Relaxed structures: InAs0.375P0.625/Zn0.3125Cd0.6875Se on InP(110)

Each layer is strained to the substrate's lattice, and an alloy is one quasirandom cell.

A superlattice of the two layers (As12Cd22In32P20Se32Zn10), relaxed in r2SCAN:
128
Lattice="8.3226 0 0 0 11.77 0 0 0 34.1191" pbc="T T T"
As 2.07 4.355 0.924
P 6.247 4.457 1.067
P 2.084 10.315 1.068
P 6.243 10.35 1.105
In 0.016 11.745 1.097
In 4.17 5.871 1.161
In 8.311 5.878 1.203
In 4.149 11.746 1.155
As 4.177 1.516 3.244
As 8.311 1.511 3.203
In 2.082 3.035 3.167
In 6.244 3.076 3.172
P 4.17 7.417 3.191
P 8.317 7.43 3.214
In 2.085 8.874 3.153
In 6.241 8.914 3.201
As 2.082 4.483 5.339
As 2.083 10.314 5.347
In 4.211 0.045 5.402
In 8.276 0.046 5.377
As 6.245 4.482 5.373
In 0.001 6.04 5.361
In 4.165 6.04 5.351
P 6.243 10.305 5.35
P 4.179 1.49 7.493
P 8.309 1.484 7.482
In 2.081 2.929 7.451
In 6.246 2.976 7.52
P 4.177 7.431 7.48
P 8.312 7.434 7.485
In 2.083 8.858 7.514
In 6.244 8.9 7.469
In 0.002 0.01 9.567
In 4.163 0.008 9.566
As 2.082 4.476 9.564
P 6.245 4.485 9.57
In 4.206 5.985 9.575
In 8.282 5.984 9.574
P 2.083 10.321 9.585
P 6.244 10.324 9.575
As 4.18 1.503 11.709
As 8.307 1.494 11.725
In 2.08 3.021 11.725
In 6.246 3.071 11.67
P 4.18 7.407 11.697
P 8.308 7.408 11.69
In 2.082 8.849 11.662
In 6.245 8.903 11.692
In 8.319 6.027 13.841
P 6.243 10.347 13.798
As 2.082 10.35 13.813
In 4.207 0.072 13.895
In 8.279 0.071 13.927
As 2.081 4.465 13.9
As 6.244 4.452 13.89
In 4.167 6.027 13.853
In 6.24 8.873 15.847
In 2.08 2.826 15.945
P 8.313 7.455 15.929
In 2.085 8.841 15.924
In 6.243 2.832 15.962
P 4.172 7.444 15.952
P 0.001 1.389 16.108
P 4.161 1.39 16.063
Cd 0.014 5.983 17.943
Zn 4.136 11.768 17.939
Zn 0.025 0.002 18.002
Cd 4.141 5.994 17.993
Se 6.242 10.413 18.006
Se 2.076 4.34 18.109
Se 6.242 4.381 18.096
Se 2.081 10.331 18.139
Se 4.16 1.261 20.043
Se 0.005 1.164 20.201
Cd 2.054 2.794 20.244
Cd 6.275 2.783 20.184
Se 0.113 7.392 20.183
Se 4.039 7.438 20.22
Zn 2.054 8.881 20.165
Cd 6.255 8.876 20.175
Se 1.975 10.24 22.212
Se 6.236 4.294 22.321
Cd 0.05 5.825 22.308
Cd 4.105 5.836 22.323
Se 6.34 10.37 22.34
Zn 0.039 11.714 22.342
Cd 4.113 11.755 22.337
Se 2.081 4.152 22.494
Se 0.114 1.249 24.475
Zn 2.054 2.761 24.527
Cd 6.275 2.789 24.492
Se 0.005 7.313 24.468
Se 4.154 7.34 24.474
Cd 2.066 8.914 24.487
Cd 6.254 8.891 24.494
Se 4.052 1.35 24.595
Se 2.06 4.205 26.506
Se 6.239 4.343 26.617
Cd 0.038 5.865 26.636
Cd 4.101 5.862 26.639
Se 6.239 10.448 26.605
Zn 0.035 11.711 26.6
Zn 4.122 11.714 26.61
Se 2.078 10.326 26.719
Se 4.161 1.281 28.64
Se 0.004 1.186 28.734
Cd 2.052 2.819 28.736
Cd 6.275 2.807 28.731
Zn 2.055 8.9 28.737
Cd 6.248 8.9 28.746
Se 0.112 7.413 28.758
Se 4.034 7.445 28.761
Se 1.974 10.223 30.802
Se 6.241 4.322 30.863
Cd 0.047 5.845 30.881
Cd 4.115 5.852 30.87
Zn 0.033 11.708 30.855
Cd 4.124 11.732 30.906
Se 2.083 4.189 30.982
Se 6.348 10.336 30.955
Se 0.101 1.369 32.917
Se 4.077 1.477 33.08
Zn 2.053 2.897 33.088
Cd 6.292 2.981 33.147
Se 4.168 7.318 33.061
Se 8.319 7.285 33.088
Cd 2.066 8.92 33.109
Cd 6.259 8.92 33.177
